Relaxed structures from a DFT study of the reaction SiH4(g) → SiH3* + H* (dissociative adsorption) at the two atoms of one dimer (bare Si and bare Si) on otherwise Br-covered Si(001)-2×1

They can include metastable forms and reference structures, such as a clean host or a free molecule. Learned potentials proposed many of the starting structures, and made any amorphous part.

A slab (Br14H36Si113), relaxed in r2SCAN+rVV10 with the first 64 atoms held:
163
Lattice="15.3748 0 0 0 15.3748 0 0 0 27.5" pbc="T T F"
H 1.922 0.789 6
H 5.766 0.789 6
H 9.609 0.789 6
H 13.453 0.789 6
H 1.922 3.055 6
H 5.766 3.055 6
H 9.609 3.055 6
H 13.453 3.055 6
H 1.922 4.633 6
H 5.766 4.633 6
H 9.609 4.633 6
H 13.453 4.633 6
H 1.922 6.899 6
H 5.766 6.899 6
H 9.609 6.899 6
H 13.453 6.899 6
H 1.922 8.476 6
H 5.766 8.476 6
H 9.609 8.476 6
H 13.453 8.476 6
H 1.922 10.742 6
H 5.766 10.742 6
H 9.609 10.742 6
H 13.453 10.742 6
H 1.922 12.32 6
H 5.766 12.32 6
H 9.609 12.32 6
H 13.453 12.32 6
H 1.922 14.586 6
H 5.766 14.586 6
H 9.609 14.586 6
H 13.453 14.586 6
Si 1.922 1.922 6.968
Si 5.766 1.922 6.968
Si 9.609 1.922 6.968
Si 13.453 1.922 6.968
Si 1.922 5.766 6.968
Si 5.766 5.766 6.968
Si 9.609 5.766 6.968
Si 13.453 5.766 6.968
Si 1.922 9.609 6.968
Si 5.766 9.609 6.968
Si 9.609 9.609 6.968
Si 13.453 9.609 6.968
Si 1.922 13.453 6.968
Si 5.766 13.453 6.968
Si 9.609 13.453 6.968
Si 13.453 13.453 6.968
Si 0 1.922 8.327
Si 3.844 1.922 8.327
Si 7.687 1.922 8.327
Si 11.531 1.922 8.327
Si 0 5.766 8.327
Si 3.844 5.766 8.327
Si 7.687 5.766 8.327
Si 11.531 5.766 8.327
Si 0 9.609 8.327
Si 3.844 9.609 8.327
Si 7.687 9.609 8.327
Si 11.531 9.609 8.327
Si 0 13.453 8.327
Si 3.844 13.453 8.327
Si 7.687 13.453 8.327
Si 11.531 13.453 8.327
Si 3.876 0 9.684
Si 7.662 0 9.689
Si 11.561 0 9.685
Si 15.342 0 9.685
Si 3.875 3.845 9.686
Si 7.656 3.841 9.681
Si 11.563 3.842 9.683
Si 15.338 3.845 9.687
Si 3.872 7.687 9.682
Si 7.661 7.687 9.681
Si 11.567 7.687 9.681
Si 15.341 7.687 9.683
Si 3.875 11.53 9.686
Si 7.656 11.533 9.681
Si 11.564 11.532 9.683
Si 15.338 11.53 9.687
Si 1.923 0 10.962
Si 9.614 0 10.976
Si 1.919 3.843 10.962
Si 9.608 3.836 10.955
Si 1.921 7.687 10.96
Si 9.614 7.687 10.955
Si 1.919 11.532 10.962
Si 9.608 11.538 10.955
Si 5.768 0 11.122
Si 13.45 0 11.122
Si 5.77 3.845 11.121
Si 13.447 3.853 11.13
Si 5.766 7.687 11.111
Si 13.454 7.687 11.123
Si 5.769 11.53 11.121
Si 13.448 11.522 11.13
Si 1.922 1.922 12.284
Si 9.618 1.927 12.295
Si 1.918 5.766 12.282
Si 9.643 5.76 12.267
Si 1.918 9.609 12.282
Si 9.644 9.615 12.266
Si 9.618 13.448 12.294
Si 1.922 13.453 12.284
Si 5.767 1.923 12.52
Si 13.448 1.924 12.518
Si 5.769 5.775 12.515
Si 13.427 5.775 12.533
Si 5.769 9.6 12.515
Si 13.427 9.599 12.533
Si 5.766 13.451 12.52
Si 13.448 13.451 12.518
Si 7.802 5.761 13.743
Si 7.803 9.614 13.74
Si 0.091 1.92 13.762
Si 3.75 1.923 13.769
Si 7.782 1.922 13.771
Si 11.444 1.936 13.787
Si 0.086 5.773 13.762
Si 3.749 5.763 13.761
Si 11.414 5.862 13.796
Si 11.414 9.512 13.796
Si 0.086 9.602 13.761
Si 3.75 9.612 13.762
Si 11.443 13.439 13.787
Si 0.091 13.454 13.762
Si 3.75 13.451 13.769
Si 7.782 13.452 13.771
Si 8.712 7.688 14.745
Si 0.714 0 14.975
Si 3.129 0 14.975
Si 8.409 0 14.981
Si 10.825 0 14.982
Si 0.703 3.847 14.966
Si 3.118 3.845 14.975
Si 8.423 3.853 14.955
Si 10.839 3.893 14.962
Si 0.717 7.687 14.985
Si 3.143 7.687 14.969
Si 0.703 11.527 14.965
Si 3.118 11.53 14.975
Si 8.423 11.521 14.954
Si 10.839 11.481 14.962
Si 11.033 7.687 15.286
H 7.841 7.694 16.27
Br 7.598 3.944 17.033
Br 4.034 7.689 17.02
Br 7.595 11.424 17.03
Br 3.867 0.002 17.072
Br 11.549 0.001 17.085
Br 15.363 -0.001 17.075
Br 3.813 3.846 17.088
Br 15.333 3.838 17.06
Br 11.51 3.965 17.091
Br 15.289 7.687 17.061
Br 11.508 11.411 17.091
Br 3.811 11.53 17.089
Br 15.333 11.535 17.06
Br 7.682 15.372 17.083
Si 8.482 7.699 17.707
H 9.254 6.452 17.827
H 9.279 8.93 17.814
H 7.245 7.714 18.522

A slab (Br14H36Si113), relaxed in r2SCAN+rVV10 with the first 64 atoms held:
163
Lattice="15.3748 0 0 0 15.3748 0 0 0 27.5" pbc="T T F"
H 1.922 0.789 6
H 5.766 0.789 6
H 9.609 0.789 6
H 13.453 0.789 6
H 1.922 3.055 6
H 5.766 3.055 6
H 9.609 3.055 6
H 13.453 3.055 6
H 1.922 4.633 6
H 5.766 4.633 6
H 9.609 4.633 6
H 13.453 4.633 6
H 1.922 6.899 6
H 5.766 6.899 6
H 9.609 6.899 6
H 13.453 6.899 6
H 1.922 8.476 6
H 5.766 8.476 6
H 9.609 8.476 6
H 13.453 8.476 6
H 1.922 10.742 6
H 5.766 10.742 6
H 9.609 10.742 6
H 13.453 10.742 6
H 1.922 12.32 6
H 5.766 12.32 6
H 9.609 12.32 6
H 13.453 12.32 6
H 1.922 14.586 6
H 5.766 14.586 6
H 9.609 14.586 6
H 13.453 14.586 6
Si 1.922 1.922 6.968
Si 5.766 1.922 6.968
Si 9.609 1.922 6.968
Si 13.453 1.922 6.968
Si 1.922 5.766 6.968
Si 5.766 5.766 6.968
Si 9.609 5.766 6.968
Si 13.453 5.766 6.968
Si 1.922 9.609 6.968
Si 5.766 9.609 6.968
Si 9.609 9.609 6.968
Si 13.453 9.609 6.968
Si 1.922 13.453 6.968
Si 5.766 13.453 6.968
Si 9.609 13.453 6.968
Si 13.453 13.453 6.968
Si 0 1.922 8.327
Si 3.844 1.922 8.327
Si 7.687 1.922 8.327
Si 11.531 1.922 8.327
Si 0 5.766 8.327
Si 3.844 5.766 8.327
Si 7.687 5.766 8.327
Si 11.531 5.766 8.327
Si 0 9.609 8.327
Si 3.844 9.609 8.327
Si 7.687 9.609 8.327
Si 11.531 9.609 8.327
Si 0 13.453 8.327
Si 3.844 13.453 8.327
Si 7.687 13.453 8.327
Si 11.531 13.453 8.327
Si 3.874 0 9.684
Si 7.658 0 9.689
Si 11.556 0 9.689
Si 15.34 0 9.687
Si 3.88 3.845 9.688
Si 7.655 3.842 9.682
Si 11.568 3.84 9.678
Si 15.346 3.844 9.685
Si 3.875 7.687 9.683
Si 7.65 7.687 9.683
Si 11.554 7.687 9.683
Si 15.344 7.687 9.683
Si 3.88 11.53 9.687
Si 7.655 11.533 9.681
Si 11.568 11.534 9.677
Si 15.346 11.531 9.685
Si 9.615 3.828 10.946
Si 9.615 11.546 10.944
Si 1.921 0 10.963
Si 9.607 -0.001 10.98
Si 1.924 3.843 10.963
Si 1.922 7.688 10.961
Si 9.602 7.686 10.962
Si 1.924 11.532 10.963
Si 5.764 0 11.121
Si 13.446 0 11.125
Si 13.453 3.842 11.121
Si 5.772 3.851 11.13
Si 5.761 7.687 11.124
Si 13.447 7.687 11.113
Si 5.772 11.524 11.13
Si 13.453 11.533 11.121
Si 1.921 1.922 12.285
Si 9.604 1.927 12.297
Si 9.579 5.748 12.265
Si 1.923 5.766 12.283
Si 1.923 9.609 12.283
Si 9.578 9.626 12.263
Si 9.605 13.446 12.297
Si 1.921 13.454 12.285
Si 5.764 1.923 12.519
Si 13.447 1.924 12.525
Si 5.782 5.774 12.534
Si 13.453 5.771 12.514
Si 5.78 9.601 12.533
Si 13.453 9.604 12.513
Si 5.764 13.452 12.519
Si 13.446 13.451 12.525
Si 0.091 1.921 13.766
Si 3.749 1.923 13.768
Si 7.772 1.93 13.781
Si 11.433 1.927 13.784
Si 11.43 5.732 13.754
Si 0.095 5.767 13.766
Si 3.751 5.769 13.765
Si 7.801 5.831 13.792
Si 7.801 9.545 13.788
Si 0.095 9.607 13.765
Si 3.751 9.607 13.766
Si 11.429 9.643 13.752
Si 7.771 13.446 13.779
Si 11.433 13.446 13.786
Si 0.091 13.454 13.765
Si 3.748 13.452 13.768
Si 10.442 7.688 14.543
Si 0.713 0 14.977
Si 3.128 0 14.977
Si 8.393 0 14.982
Si 10.809 0 14.984
Si 0.712 3.843 14.973
Si 3.127 3.847 14.975
Si 10.777 3.845 14.989
Si 8.364 3.875 14.974
Si 0.709 7.687 14.984
Si 3.137 7.687 14.983
Si 0.709 11.532 14.972
Si 3.124 11.529 14.976
Si 8.361 11.5 14.971
Si 10.774 11.527 14.991
Si 8.239 7.69 15.212
Br 3.989 7.684 17.04
Br 15.24 7.687 17.046
Br 3.86 -0.001 17.074
Br 15.355 0 17.074
Br 3.84 3.847 17.079
Br 15.352 3.84 17.07
Br 7.642 3.954 17.078
Br 11.531 3.963 17.079
Br 7.632 11.419 17.072
Br 11.517 11.392 17.084
Br 3.83 11.537 17.082
Br 15.342 11.535 17.066
Br 7.67 15.372 17.083
Br 11.539 15.37 17.084
H 9.739 6.516 18.292
H 9.462 8.911 18.511
H 7.53 7.45 18.635
Si 8.969 7.589 18.965
H 9.154 7.474 20.434
